Relaxed point defects in Nb2PS10 (P21212)

Each is one defect in a periodic cell, named by the atoms that it adds and removes. Nearby atoms may have rearranged, and its site needn't be the most stable one. Unless it was free, the lattice is the bulk crystal's, which may come from another functional.

One S vacancy (Nb16P8S79), relaxed in r2SCAN+D4:
103
Lattice="0 0 14.4992 12.9927 0 -21.7487 0 13.9406 21.7487" pbc="T T T"
S 12.12 1.781 -11.655
S 12.194 5.338 -11.593
Nb 10.244 3.557 -11.377
S 9.072 1.638 -10.31
S 12.099 2.666 -9.815
S 12.084 6.604 -7.529
S 5.621 0.495 -6.824
S 10.672 3.926 -6.645
P 12.328 4.981 -6.204
S 8.508 2.063 -4.941
S 12.16 1.816 -4.369
S 8.718 5.496 -4.285
S 12.231 5.388 -4.205
Nb 10.305 3.569 -4.067
Nb 7.581 3.564 -3.181
S 9.122 1.621 -3.054
S 5.721 1.684 -2.915
S 12.167 2.674 -2.51
S 9.347 5.146 -2.383
S 11.046 9.003 -2.332
P 5.764 2.141 -0.916
S 7.461 3.165 -0.604
S 4.036 3.099 -0.529
S 12.085 6.517 -0.38
S 5.575 0.454 0.345
S 10.526 3.889 0.539
S 12.045 10.097 0.596
P 12.258 4.852 0.912
S 8.416 2.051 2.311
S 10.12 12.054 2.39
S 2.903 1.947 2.452
S 5.491 4.443 2.638
S 8.664 5.494 2.927
S 10.395 8.547 3.069
Nb 11.923 10.502 3.173
Nb 7.529 3.582 4.067
Nb 9.219 10.485 4.113
Nb 3.794 3.447 4.22
S 2.219 1.529 4.311
S 10.782 12.432 4.274
S 5.751 1.65 4.418
S 7.342 8.714 4.423
S 2.221 5.157 4.521
S 5.631 5.259 4.511
S 9.331 5.15 4.814
S 11.041 8.989 4.942
P 7.25 11.814 6.33
P 5.778 2.172 6.396
S 7.463 3.233 6.663
S 8.979 10.851 6.702
S 4.025 3.101 6.784
S 12.056 10.209 7.841
S 0.972 3.845 7.879
S 2.855 1.896 9.681
S 10.125 12.102 9.651
S 5.632 4.381 9.843
S 7.361 9.612 9.824
S 4.295 8.496 10.213
S 2.597 5.413 10.342
S 10.399 8.593 10.286
Nb 11.929 10.546 10.424
Nb 1.061 3.464 10.456
Nb 5.429 10.435 11.306
Nb 3.771 3.476 11.386
Nb 9.226 10.515 11.358
S 10.782 12.465 11.539
S 2.199 1.536 11.57
S 7.29 12.309 11.577
S 5.648 5.244 11.692
S 7.356 8.744 11.672
S 3.632 8.88 12.095
S 1.954 4.981 12.218
P 7.255 11.848 13.576
S 5.547 10.841 13.885
S 8.978 10.872 13.946
S 0.937 7.518 14.104
S 7.473 13.525 14.852
S 2.493 10.152 15.027
S 1.145 4.105 15.31
P 0.765 9.186 15.386
S 4.555 11.952 16.81
S 7.357 9.583 17.074
S 0.793 8.664 17.367
S 4.256 8.483 17.454
Nb 2.724 10.459 17.621
Nb 1.118 3.503 17.76
Nb 5.424 10.41 18.557
S 3.912 12.378 18.688
S 7.287 12.284 18.833
S 0.867 11.351 19.168
S 3.606 8.876 19.339
S 5.551 10.79 21.137
S 0.958 7.401 21.376
S 7.435 13.497 22.098
S 2.482 10.061 22.281
P 0.759 9.082 22.648
S 4.544 11.941 24.034
S 0.847 12.202 24.545
S 0.797 8.633 24.652
Nb 2.726 10.439 24.864
S 3.893 12.385 25.907
S 0.863 11.341 26.396
S 0.859 12.243 31.83
